Relaxed structures from a DFT study of Re substituting for Mo at the Σ3 (111)[1-10] symmetric tilt grain boundary in bcc Mo; one Re atom per 0.17 nm² of boundary, pulled along its normal at 0 K with the lateral lattice held, 30-site bicrystal 4.5 Å across at its narrowest with boundaries 14 Å apart

They can include metastable forms, forms that only their symmetry keeps from distorting, and reference structures, such as a clean host or a free molecule. Many lattices were held, and may come from another functional. Learned potentials proposed many of the starting structures, and made any amorphous part.

A periodic cell (28 Mo and 2 Re atoms), relaxed in r2SCAN with the lattice held, which leaves a tensile stress of 0.3 GPa along z:
30
Lattice="4.4621 0 0 2.2311 3.8643 0 0 0 27.8502" pbc="T T T"
Mo 3.346 1.933 0.014
Re 1.11 0.653 1.296
Mo 5.572 3.229 1.875
Mo 3.34 1.942 2.858
Mo 1.109 0.654 3.822
Mo 5.571 3.231 4.688
Mo 3.34 1.943 5.598
Mo 1.108 0.655 6.526
Mo 5.571 3.231 7.443
Mo 3.339 1.943 8.358
Mo 1.108 0.655 9.263
Mo 5.571 3.23 10.155
Mo 3.339 1.943 11.097
Mo 1.109 0.653 12.003
Mo 5.571 3.23 12.767
Mo 3.345 1.933 13.94
Re 5.58 3.212 15.22
Mo 1.118 0.636 15.801
Mo 3.35 1.923 16.783
Mo 5.581 3.211 17.748
Mo 1.119 0.634 18.613
Mo 3.35 1.923 19.523
Mo 5.582 3.211 20.452
Mo 1.12 0.635 21.368
Mo 3.351 1.923 22.283
Mo 5.582 3.211 23.189
Mo 1.12 0.636 24.08
Mo 3.351 1.924 25.022
Mo 5.582 3.213 25.928
Mo 1.12 0.637 26.693

A periodic cell (28 Mo and 2 Re atoms), relaxed in r2SCAN with the lattice held, which leaves a tensile stress of 10.0 GPa along z:
30
Lattice="4.4621 0 0 2.2311 3.8643 0 0 0 28.6857" pbc="T T T"
Mo 3.345 1.929 0.021
Re 1.113 0.642 1.328
Mo 5.576 3.218 1.989
Mo 3.345 1.93 2.971
Mo 1.114 0.642 3.926
Mo 5.575 3.218 4.832
Mo 3.345 1.93 5.769
Mo 1.113 0.641 6.717
Mo 5.575 3.218 7.666
Mo 3.344 1.929 8.6
Mo 1.113 0.641 9.536
Mo 5.575 3.217 10.451
Mo 3.344 1.93 11.404
Mo 1.113 0.642 12.314
Mo 5.575 3.218 13.167
Mo 3.344 1.929 14.363
Re 5.575 3.217 15.671
Mo 1.113 0.64 16.332
Mo 3.344 1.928 17.313
Mo 5.575 3.217 18.269
Mo 1.113 0.64 19.174
Mo 3.344 1.928 20.112
Mo 5.575 3.216 21.06
Mo 1.113 0.64 22.009
Mo 3.344 1.928 22.943
Mo 5.575 3.217 23.878
Mo 1.113 0.64 24.794
Mo 3.344 1.928 25.747
Mo 5.575 3.217 26.657
Mo 1.113 0.64 27.51

A periodic cell (28 Mo and 2 Re atoms), relaxed in r2SCAN with the lattice held, which leaves a tensile stress of 18.2 GPa along z:
30
Lattice="4.4621 0 0 2.2311 3.8643 0 0 0 29.5212" pbc="T T T"
Mo 3.346 1.936 0.022
Re 1.117 0.648 1.364
Mo 5.579 3.224 2.073
Mo 3.348 1.937 3.081
Mo 1.117 0.648 4.028
Mo 5.579 3.224 4.98
Mo 3.348 1.936 5.937
Mo 1.117 0.648 6.909
Mo 5.579 3.224 7.882
Mo 3.348 1.936 8.842
Mo 1.117 0.648 9.802
Mo 5.579 3.224 10.747
Mo 3.347 1.936 11.717
Mo 1.117 0.647 12.64
Mo 5.578 3.223 13.575
Mo 3.344 1.936 14.781
Re 5.574 3.224 16.125
Mo 1.112 0.647 16.833
Mo 3.342 1.936 17.842
Mo 5.574 3.224 18.789
Mo 1.112 0.648 19.741
Mo 3.343 1.935 20.697
Mo 5.574 3.224 21.67
Mo 1.112 0.647 22.643
Mo 3.343 1.936 23.603
Mo 5.574 3.224 24.563
Mo 1.112 0.647 25.508
Mo 3.344 1.935 26.477
Mo 5.574 3.223 27.401
Mo 1.113 0.648 28.334

A periodic cell (28 Mo and 2 Re atoms), relaxed in r2SCAN with the lattice held, which leaves a tensile stress of 24.7 GPa along z:
30
Lattice="4.4621 0 0 2.2311 3.8643 0 0 0 30.3567" pbc="T T T"
Mo 3.348 1.938 0.026
Re 1.118 0.65 1.4
Mo 5.58 3.225 2.151
Mo 3.349 1.938 3.194
Mo 1.117 0.649 4.132
Mo 5.58 3.226 5.133
Mo 3.349 1.937 6.1
Mo 1.117 0.649 7.106
Mo 5.579 3.225 8.092
Mo 3.348 1.937 9.085
Mo 1.118 0.65 10.063
Mo 5.58 3.225 11.042
Mo 3.349 1.938 12.026
Mo 1.118 0.649 12.976
Mo 5.58 3.226 13.979
Mo 3.348 1.938 15.206
Re 5.579 3.227 16.577
Mo 1.117 0.65 17.332
Mo 3.348 1.939 18.372
Mo 5.579 3.226 19.312
Mo 1.117 0.651 20.31
Mo 3.348 1.938 21.279
Mo 5.579 3.226 22.284
Mo 1.117 0.65 23.271
Mo 3.348 1.938 24.263
Mo 5.579 3.226 25.242
Mo 1.117 0.65 26.22
Mo 3.348 1.938 27.206
Mo 5.579 3.226 28.154
Mo 1.116 0.65 29.159

A periodic cell (28 Mo and 2 Re atoms), relaxed in r2SCAN with the lattice held, which leaves a tensile stress of 29.7 GPa along z:
30
Lattice="4.4621 0 0 2.2311 3.8643 0 0 0 31.1922" pbc="T T T"
Mo 3.35 1.936 0.038
Re 1.119 0.648 1.432
Mo 5.581 3.224 2.234
Mo 3.35 1.936 3.297
Mo 1.119 0.648 4.24
Mo 5.581 3.224 5.276
Mo 3.349 1.936 6.262
Mo 1.118 0.648 7.299
Mo 5.58 3.224 8.298
Mo 3.349 1.936 9.325
Mo 1.118 0.649 10.325
Mo 5.581 3.224 11.333
Mo 3.349 1.936 12.338
Mo 1.119 0.649 13.315
Mo 5.581 3.224 14.381
Mo 3.349 1.937 15.637
Re 5.582 3.223 17.026
Mo 1.12 0.648 17.832
Mo 3.351 1.935 18.893
Mo 5.582 3.224 19.838
Mo 1.12 0.647 20.872
Mo 3.351 1.936 21.858
Mo 5.582 3.224 22.895
Mo 1.119 0.647 23.894
Mo 3.351 1.936 24.92
Mo 5.582 3.224 25.921
Mo 1.12 0.648 26.929
Mo 3.35 1.936 27.935
Mo 5.582 3.224 28.911
Mo 1.119 0.648 29.978

A periodic cell (28 Mo and 2 Re atoms), relaxed in r2SCAN with the lattice held, which leaves a tensile stress of 33.8 GPa along z:
30
Lattice="4.4621 0 0 2.2311 3.8643 0 0 0 32.0277" pbc="T T T"
Mo 3.348 1.934 0.057
Re 1.118 0.647 1.455
Mo 5.58 3.223 2.312
Mo 3.349 1.935 3.387
Mo 1.118 0.647 4.349
Mo 5.58 3.223 5.41
Mo 3.349 1.935 6.421
Mo 1.118 0.647 7.486
Mo 5.58 3.223 8.508
Mo 3.349 1.935 9.563
Mo 1.118 0.646 10.592
Mo 5.58 3.223 11.624
Mo 3.349 1.934 12.658
Mo 1.118 0.646 13.655
Mo 5.58 3.222 14.786
Mo 3.349 1.933 16.066
Re 5.581 3.221 17.472
Mo 1.118 0.645 18.324
Mo 3.35 1.933 19.401
Mo 5.581 3.221 20.361
Mo 1.119 0.645 21.423
Mo 3.349 1.932 22.434
Mo 5.58 3.221 23.5
Mo 1.119 0.645 24.522
Mo 3.348 1.933 25.577
Mo 5.58 3.221 26.605
Mo 1.117 0.645 27.638
Mo 3.349 1.933 28.67
Mo 5.579 3.221 29.669
Mo 1.118 0.645 30.798

A periodic cell (28 Mo and 2 Re atoms), relaxed in r2SCAN with the lattice held, which leaves a tensile stress of 36.8 GPa along z:
30
Lattice="4.4621 0 0 2.2311 3.8643 0 0 0 32.8632" pbc="T T T"
Mo 3.349 1.931 0.082
Re 1.118 0.643 1.479
Mo 5.579 3.219 2.389
Mo 3.349 1.932 3.478
Mo 1.117 0.643 4.467
Mo 5.579 3.22 5.55
Mo 3.348 1.931 6.588
Mo 1.117 0.643 7.676
Mo 5.579 3.22 8.725
Mo 3.348 1.931 9.802
Mo 1.117 0.643 10.86
Mo 5.579 3.219 11.913
Mo 3.349 1.93 12.978
Mo 1.117 0.642 13.997
Mo 5.58 3.218 15.194
Mo 3.349 1.93 16.522
Re 5.58 3.219 17.904
Mo 1.117 0.642 18.826
Mo 3.35 1.931 19.912
Mo 5.58 3.218 20.905
Mo 1.118 0.642 21.984
Mo 3.349 1.93 23.025
Mo 5.581 3.218 24.11
Mo 1.119 0.642 25.162
Mo 3.35 1.93 26.236
Mo 5.582 3.218 27.297
Mo 1.119 0.642 28.347
Mo 3.351 1.93 29.415
Mo 5.581 3.218 30.431
Mo 1.12 0.642 31.631

A periodic cell (28 Mo and 2 Re atoms), relaxed in r2SCAN with the lattice held, which leaves a tensile stress of 37.9 GPa along z:
30
Lattice="4.4621 0 0 2.2311 3.8643 0 0 0 33.281" pbc="T T T"
Mo 3.348 1.927 0.158
Re 1.12 0.641 1.452
Mo 5.581 3.216 2.449
Mo 3.351 1.929 3.521
Mo 1.119 0.64 4.549
Mo 5.582 3.217 5.62
Mo 3.351 1.928 6.68
Mo 1.12 0.641 7.766
Mo 5.582 3.216 8.829
Mo 3.35 1.929 9.913
Mo 1.119 0.641 10.976
Mo 5.581 3.217 12.049
Mo 3.351 1.929 13.118
Mo 1.12 0.641 14.163
Mo 5.581 3.217 15.375
Mo 3.344 1.934 16.811
Re 5.581 3.216 18.09
Mo 1.119 0.642 19.097
Mo 3.349 1.928 20.165
Mo 5.58 3.218 21.198
Mo 1.119 0.641 22.264
Mo 3.349 1.929 23.328
Mo 5.581 3.217 24.411
Mo 1.119 0.641 25.476
Mo 3.349 1.929 26.556
Mo 5.581 3.217 27.623
Mo 1.118 0.641 28.692
Mo 3.349 1.929 29.763
Mo 5.581 3.216 30.805
Mo 1.118 0.641 32.018

A periodic cell (28 Mo and 2 Re atoms), relaxed in PBEsol with the lattice held, which leaves a tensile stress of 0.0 GPa along z:
30
Lattice="4.4291 0 0 2.2146 3.8357 0 0 0 27.6444" pbc="T T T"
Mo 3.319 1.915 0.004
Re 1.103 0.638 1.275
Mo 5.532 3.195 1.845
Mo 3.317 1.917 2.828
Mo 1.102 0.639 3.789
Mo 5.531 3.196 4.644
Mo 3.317 1.918 5.551
Mo 1.102 0.639 6.47
Mo 5.531 3.197 7.38
Mo 3.317 1.918 8.286
Mo 1.102 0.64 9.186
Mo 5.531 3.197 10.071
Mo 3.317 1.919 11.006
Mo 1.103 0.64 11.914
Mo 5.532 3.197 12.655
Mo 3.318 1.917 13.825
Re 5.534 3.193 15.098
Mo 1.105 0.636 15.666
Mo 3.32 1.914 16.65
Mo 5.535 3.193 17.611
Mo 1.106 0.636 18.466
Mo 3.32 1.914 19.373
Mo 5.535 3.192 20.292
Mo 1.106 0.635 21.202
Mo 3.321 1.913 22.108
Mo 5.535 3.192 23.008
Mo 1.106 0.635 23.893
Mo 3.321 1.913 24.828
Mo 5.535 3.192 25.737
Mo 1.106 0.634 26.476

A periodic cell (28 Mo and 2 Re atoms), relaxed in PBEsol with the lattice held, which leaves a tensile stress of 10.4 GPa along z:
30
Lattice="4.4291 0 0 2.2146 3.8357 0 0 0 28.4737" pbc="T T T"
Mo 3.311 1.917 0.012
Re 1.097 0.639 1.308
Mo 5.526 3.196 1.952
Mo 3.312 1.917 2.937
Mo 1.097 0.639 3.891
Mo 5.526 3.196 4.788
Mo 3.312 1.918 5.721
Mo 1.097 0.639 6.659
Mo 5.526 3.196 7.603
Mo 3.312 1.917 8.528
Mo 1.097 0.639 9.457
Mo 5.526 3.196 10.369
Mo 3.312 1.917 11.315
Mo 1.097 0.639 12.229
Mo 5.526 3.196 13.051
Mo 3.311 1.917 14.248
Re 5.525 3.196 15.545
Mo 1.096 0.639 16.189
Mo 3.31 1.917 17.173
Mo 5.524 3.196 18.128
Mo 1.095 0.639 19.024
Mo 3.31 1.917 19.958
Mo 5.524 3.196 20.896
Mo 1.095 0.638 21.84
Mo 3.31 1.917 22.765
Mo 5.524 3.195 23.694
Mo 1.095 0.638 24.606
Mo 3.31 1.917 25.552
Mo 5.524 3.195 26.466
Mo 1.095 0.638 27.288

A periodic cell (28 Mo and 2 Re atoms), relaxed in PBEsol with the lattice held, which leaves a tensile stress of 18.9 GPa along z:
30
Lattice="4.4291 0 0 2.2146 3.8357 0 0 0 29.303" pbc="T T T"
Mo 3.31 1.917 0.019
Re 1.096 0.638 1.346
Mo 5.525 3.195 2.043
Mo 3.31 1.917 3.047
Mo 1.096 0.638 3.997
Mo 5.525 3.196 4.935
Mo 3.311 1.917 5.89
Mo 1.096 0.638 6.852
Mo 5.525 3.196 7.822
Mo 3.31 1.917 8.771
Mo 1.096 0.638 9.727
Mo 5.525 3.195 10.666
Mo 3.31 1.917 11.629
Mo 1.096 0.638 12.555
Mo 5.525 3.195 13.456
Mo 3.31 1.916 14.669
Re 5.525 3.194 15.998
Mo 1.096 0.637 16.693
Mo 3.31 1.915 17.699
Mo 5.525 3.194 18.648
Mo 1.096 0.637 19.587
Mo 3.31 1.916 20.542
Mo 5.524 3.194 21.504
Mo 1.096 0.637 22.473
Mo 3.31 1.916 23.423
Mo 5.525 3.194 24.378
Mo 1.095 0.638 25.318
Mo 3.31 1.916 26.281
Mo 5.525 3.195 27.207
Mo 1.096 0.638 28.107

A periodic cell (28 Mo and 2 Re atoms), relaxed in PBEsol with the lattice held, which leaves a tensile stress of 25.6 GPa along z:
30
Lattice="4.4291 0 0 2.2146 3.8357 0 0 0 30.1324" pbc="T T T"
Mo 3.308 1.914 0.022
Re 1.094 0.635 1.376
Mo 5.524 3.192 2.115
Mo 3.309 1.913 3.152
Mo 1.095 0.635 4.095
Mo 5.524 3.192 5.079
Mo 3.31 1.913 6.046
Mo 1.095 0.635 7.043
Mo 5.524 3.192 8.025
Mo 3.309 1.913 9.011
Mo 1.095 0.634 9.985
Mo 5.524 3.192 10.954
Mo 3.309 1.913 11.934
Mo 1.095 0.635 12.884
Mo 5.523 3.191 13.851
Mo 3.307 1.914 15.089
Re 5.522 3.192 16.442
Mo 1.093 0.635 17.183
Mo 3.307 1.913 18.219
Mo 5.521 3.192 19.162
Mo 1.093 0.635 20.146
Mo 3.307 1.913 21.113
Mo 5.522 3.192 22.11
Mo 1.092 0.635 23.092
Mo 3.307 1.914 24.078
Mo 5.522 3.192 25.051
Mo 1.093 0.635 26.021
Mo 3.308 1.913 27
Mo 5.522 3.192 27.95
Mo 1.093 0.635 28.917

A periodic cell (28 Mo and 2 Re atoms), relaxed in PBEsol with the lattice held, which leaves a tensile stress of 31.0 GPa along z:
30
Lattice="4.4291 0 0 2.2146 3.8357 0 0 0 30.9617" pbc="T T T"
Mo 3.311 1.916 0.027
Re 1.096 0.637 1.409
Mo 5.525 3.194 2.191
Mo 3.311 1.915 3.255
Mo 1.096 0.636 4.196
Mo 5.525 3.193 5.221
Mo 3.311 1.915 6.203
Mo 1.096 0.636 7.235
Mo 5.526 3.193 8.229
Mo 3.311 1.914 9.251
Mo 1.096 0.636 10.242
Mo 5.525 3.193 11.244
Mo 3.311 1.914 12.241
Mo 1.097 0.636 13.217
Mo 5.526 3.193 14.248
Mo 3.312 1.915 15.513
Re 5.527 3.195 16.888
Mo 1.098 0.638 17.676
Mo 3.312 1.916 18.736
Mo 5.527 3.195 19.68
Mo 1.098 0.638 20.702
Mo 3.312 1.916 21.685
Mo 5.526 3.195 22.715
Mo 1.098 0.638 23.711
Mo 3.312 1.916 24.731
Mo 5.527 3.195 25.724
Mo 1.097 0.638 26.723
Mo 3.312 1.916 27.722
Mo 5.526 3.195 28.696
Mo 1.096 0.637 29.73

A periodic cell (28 Mo and 2 Re atoms), relaxed in PBEsol with the lattice held, which leaves a tensile stress of 35.1 GPa along z:
30
Lattice="4.4291 0 0 2.2146 3.8357 0 0 0 31.791" pbc="T T T"
Mo 3.312 1.91 0.044
Re 1.098 0.632 1.433
Mo 5.527 3.189 2.273
Mo 3.312 1.91 3.347
Mo 1.098 0.632 4.304
Mo 5.527 3.189 5.355
Mo 3.313 1.911 6.361
Mo 1.099 0.632 7.421
Mo 5.528 3.19 8.435
Mo 3.313 1.911 9.486
Mo 1.099 0.633 10.503
Mo 5.528 3.189 11.529
Mo 3.313 1.911 12.552
Mo 1.099 0.633 13.549
Mo 5.528 3.19 14.643
Mo 3.313 1.911 15.945
Re 5.528 3.189 17.327
Mo 1.098 0.632 18.172
Mo 3.313 1.911 19.243
Mo 5.527 3.189 20.202
Mo 1.098 0.632 21.251
Mo 3.313 1.911 22.258
Mo 5.527 3.189 23.316
Mo 1.098 0.632 24.332
Mo 3.312 1.911 25.381
Mo 5.527 3.189 26.4
Mo 1.098 0.632 27.423
Mo 3.312 1.91 28.449
Mo 5.527 3.189 29.444
Mo 1.098 0.632 30.54

A periodic cell (28 Mo and 2 Re atoms), relaxed in PBEsol with the lattice held, which leaves a tensile stress of 37.9 GPa along z:
30
Lattice="4.4291 0 0 2.2146 3.8357 0 0 0 32.6204" pbc="T T T"
Mo 3.31 1.906 0.124
Re 1.095 0.628 1.426
Mo 5.524 3.186 2.375
Mo 3.309 1.907 3.436
Mo 1.095 0.628 4.441
Mo 5.525 3.185 5.495
Mo 3.309 1.907 6.536
Mo 1.095 0.628 7.606
Mo 5.523 3.185 8.648
Mo 3.309 1.906 9.717
Mo 1.094 0.628 10.76
Mo 5.523 3.185 11.81
Mo 3.309 1.907 12.861
Mo 1.094 0.627 13.885
Mo 5.524 3.186 15.027
Mo 3.311 1.913 16.431
Re 5.525 3.188 17.739
Mo 1.095 0.63 18.685
Mo 3.311 1.909 19.747
Mo 5.525 3.188 20.75
Mo 1.096 0.63 21.805
Mo 3.311 1.909 22.845
Mo 5.525 3.187 23.916
Mo 1.097 0.63 24.957
Mo 3.31 1.908 26.027
Mo 5.526 3.187 27.069
Mo 1.096 0.629 28.12
Mo 3.311 1.908 29.169
Mo 5.525 3.187 30.193
Mo 1.097 0.629 31.334

A periodic cell (28 Mo and 2 Re atoms), relaxed in RPBE with the lattice held, which leaves a tensile stress of 0.0 GPa along z:
30
Lattice="4.4933 0 0 2.2466 3.8913 0 0 0 28.0449" pbc="T T T"
Mo 3.366 1.942 0.009
Re 1.119 0.646 1.302
Mo 5.613 3.241 1.881
Mo 3.366 1.944 2.875
Mo 1.12 0.646 3.848
Mo 5.613 3.241 4.717
Mo 3.367 1.944 5.635
Mo 1.12 0.647 6.568
Mo 5.613 3.241 7.492
Mo 3.367 1.943 8.411
Mo 1.12 0.646 9.324
Mo 5.613 3.24 10.221
Mo 3.367 1.943 11.169
Mo 1.12 0.646 12.083
Mo 5.614 3.24 12.848
Mo 3.367 1.941 14.032
Re 5.614 3.237 15.324
Mo 1.121 0.643 15.903
Mo 3.367 1.939 16.898
Mo 5.614 3.236 17.87
Mo 1.121 0.642 18.74
Mo 3.367 1.939 19.657
Mo 5.614 3.236 20.591
Mo 1.121 0.642 21.514
Mo 3.367 1.939 22.434
Mo 5.614 3.236 23.347
Mo 1.121 0.642 24.243
Mo 3.367 1.939 25.191
Mo 5.614 3.236 26.106
Mo 1.121 0.642 26.871

A periodic cell (28 Mo and 2 Re atoms), relaxed in RPBE with the lattice held, which leaves a tensile stress of 9.2 GPa along z:
30
Lattice="4.4933 0 0 2.2466 3.8913 0 0 0 28.8862" pbc="T T T"
Mo 3.366 1.94 0.013
Re 1.117 0.642 1.336
Mo 5.611 3.236 1.988
Mo 3.364 1.939 2.986
Mo 1.117 0.641 3.95
Mo 5.611 3.236 4.862
Mo 3.364 1.938 5.806
Mo 1.117 0.641 6.76
Mo 5.61 3.235 7.716
Mo 3.363 1.938 8.656
Mo 1.116 0.641 9.597
Mo 5.61 3.236 10.521
Mo 3.363 1.939 11.479
Mo 1.116 0.642 12.4
Mo 5.61 3.236 13.251
Mo 3.366 1.94 14.458
Re 5.615 3.238 15.778
Mo 1.121 0.644 16.432
Mo 3.368 1.942 17.429
Mo 5.615 3.239 18.393
Mo 1.122 0.645 19.305
Mo 3.368 1.942 20.249
Mo 5.615 3.238 21.203
Mo 1.122 0.644 22.159
Mo 3.369 1.941 23.099
Mo 5.615 3.238 24.041
Mo 1.122 0.644 24.964
Mo 3.368 1.941 25.923
Mo 5.615 3.238 26.843
Mo 1.122 0.643 27.695

A periodic cell (28 Mo and 2 Re atoms), relaxed in RPBE with the lattice held, which leaves a tensile stress of 16.7 GPa along z:
30
Lattice="4.4933 0 0 2.2466 3.8913 0 0 0 29.7276" pbc="T T T"
Mo 3.368 1.934 0.012
Re 1.122 0.639 1.368
Mo 5.615 3.233 2.07
Mo 3.368 1.937 3.093
Mo 1.121 0.64 4.049
Mo 5.615 3.234 5.006
Mo 3.368 1.937 5.971
Mo 1.121 0.641 6.949
Mo 5.614 3.235 7.931
Mo 3.368 1.938 8.896
Mo 1.121 0.641 9.863
Mo 5.614 3.235 10.815
Mo 3.368 1.938 11.791
Mo 1.121 0.641 12.725
Mo 5.615 3.235 13.657
Mo 3.368 1.936 14.876
Re 5.615 3.23 16.232
Mo 1.122 0.636 16.935
Mo 3.368 1.932 17.957
Mo 5.615 3.229 18.914
Mo 1.122 0.635 19.87
Mo 3.368 1.932 20.835
Mo 5.615 3.229 21.813
Mo 1.122 0.634 22.795
Mo 3.368 1.931 23.76
Mo 5.615 3.228 24.728
Mo 1.122 0.634 25.679
Mo 3.369 1.931 26.655
Mo 5.615 3.228 27.589
Mo 1.122 0.634 28.521

A periodic cell (28 Mo and 2 Re atoms), relaxed in RPBE with the lattice held, which leaves a tensile stress of 22.6 GPa along z:
30
Lattice="4.4933 0 0 2.2466 3.8913 0 0 0 30.5689" pbc="T T T"
Mo 3.366 1.935 0.021
Re 1.12 0.637 1.407
Mo 5.612 3.231 2.151
Mo 3.366 1.934 3.206
Mo 1.119 0.637 4.156
Mo 5.612 3.231 5.159
Mo 3.366 1.934 6.137
Mo 1.119 0.637 7.15
Mo 5.612 3.231 8.146
Mo 3.366 1.934 9.145
Mo 1.119 0.637 10.132
Mo 5.612 3.231 11.114
Mo 3.365 1.934 12.108
Mo 1.119 0.637 13.065
Mo 5.612 3.231 14.067
Mo 3.366 1.934 15.307
Re 5.613 3.232 16.691
Mo 1.12 0.638 17.438
Mo 3.366 1.935 18.491
Mo 5.613 3.233 19.442
Mo 1.12 0.638 20.444
Mo 3.366 1.936 21.422
Mo 5.613 3.233 22.435
Mo 1.12 0.638 23.43
Mo 3.366 1.936 24.429
Mo 5.613 3.232 25.417
Mo 1.119 0.638 26.399
Mo 3.366 1.935 27.393
Mo 5.612 3.232 28.349
Mo 1.119 0.638 29.352

A periodic cell (28 Mo and 2 Re atoms), relaxed in RPBE with the lattice held, which leaves a tensile stress of 27.3 GPa along z:
30
Lattice="4.4933 0 0 2.2466 3.8913 0 0 0 31.4103" pbc="T T T"
Mo 3.363 1.94 0.029
Re 1.117 0.644 1.439
Mo 5.61 3.239 2.231
Mo 3.364 1.941 3.31
Mo 1.117 0.645 4.261
Mo 5.61 3.238 5.303
Mo 3.363 1.941 6.297
Mo 1.117 0.644 7.344
Mo 5.61 3.238 8.353
Mo 3.364 1.941 9.387
Mo 1.117 0.643 10.394
Mo 5.61 3.238 11.406
Mo 3.363 1.94 12.421
Mo 1.117 0.644 13.403
Mo 5.61 3.237 14.471
Mo 3.363 1.94 15.736
Re 5.61 3.237 17.144
Mo 1.117 0.643 17.937
Mo 3.363 1.94 19.015
Mo 5.61 3.237 19.967
Mo 1.117 0.642 21.008
Mo 3.363 1.94 22.003
Mo 5.61 3.236 23.049
Mo 1.116 0.642 24.058
Mo 3.363 1.939 25.092
Mo 5.609 3.237 26.1
Mo 1.115 0.642 27.11
Mo 3.363 1.939 28.126
Mo 5.609 3.237 29.108
Mo 1.116 0.642 30.177

A periodic cell (28 Mo and 2 Re atoms), relaxed in RPBE with the lattice held, which leaves a tensile stress of 30.9 GPa along z:
30
Lattice="4.4933 0 0 2.2466 3.8913 0 0 0 32.2516" pbc="T T T"
Mo 3.36 1.938 0.051
Re 1.113 0.641 1.469
Mo 5.606 3.235 2.316
Mo 3.36 1.939 3.408
Mo 1.113 0.641 4.373
Mo 5.606 3.235 5.443
Mo 3.359 1.938 6.461
Mo 1.113 0.641 7.536
Mo 5.606 3.235 8.566
Mo 3.359 1.938 9.63
Mo 1.113 0.64 10.663
Mo 5.606 3.235 11.699
Mo 3.359 1.937 12.741
Mo 1.112 0.64 13.746
Mo 5.606 3.235 14.881
Mo 3.359 1.936 16.179
Re 5.606 3.235 17.594
Mo 1.112 0.64 18.444
Mo 3.359 1.938 19.535
Mo 5.605 3.235 20.502
Mo 1.112 0.641 21.569
Mo 3.359 1.937 22.589
Mo 5.606 3.235 23.662
Mo 1.112 0.641 24.693
Mo 3.359 1.938 25.755
Mo 5.605 3.235 26.79
Mo 1.112 0.641 27.825
Mo 3.359 1.938 28.868
Mo 5.605 3.235 29.871
Mo 1.113 0.641 31.007

A periodic cell (28 Mo and 2 Re atoms), relaxed in RPBE with the lattice held, which leaves a tensile stress of 33.4 GPa along z:
30
Lattice="4.4933 0 0 2.2466 3.8913 0 0 0 33.093" pbc="T T T"
Mo 3.369 1.948 0.125
Re 1.119 0.646 1.462
Mo 5.612 3.241 2.417
Mo 3.367 1.944 3.497
Mo 1.121 0.647 4.51
Mo 5.613 3.241 5.58
Mo 3.367 1.944 6.635
Mo 1.119 0.647 7.72
Mo 5.614 3.242 8.78
Mo 3.366 1.945 9.861
Mo 1.121 0.647 10.923
Mo 5.613 3.241 11.983
Mo 3.367 1.944 13.053
Mo 1.121 0.648 14.085
Mo 5.613 3.241 15.274
Mo 3.366 1.941 16.678
Re 5.615 3.242 18.007
Mo 1.12 0.646 18.967
Mo 3.367 1.945 20.045
Mo 5.613 3.241 21.062
Mo 1.121 0.648 22.129
Mo 3.366 1.944 23.186
Mo 5.615 3.242 24.268
Mo 1.119 0.646 25.33
Mo 3.367 1.944 26.409
Mo 5.613 3.24 27.473
Mo 1.12 0.647 28.53
Mo 3.366 1.943 29.603
Mo 5.611 3.24 30.632
Mo 1.12 0.647 31.823
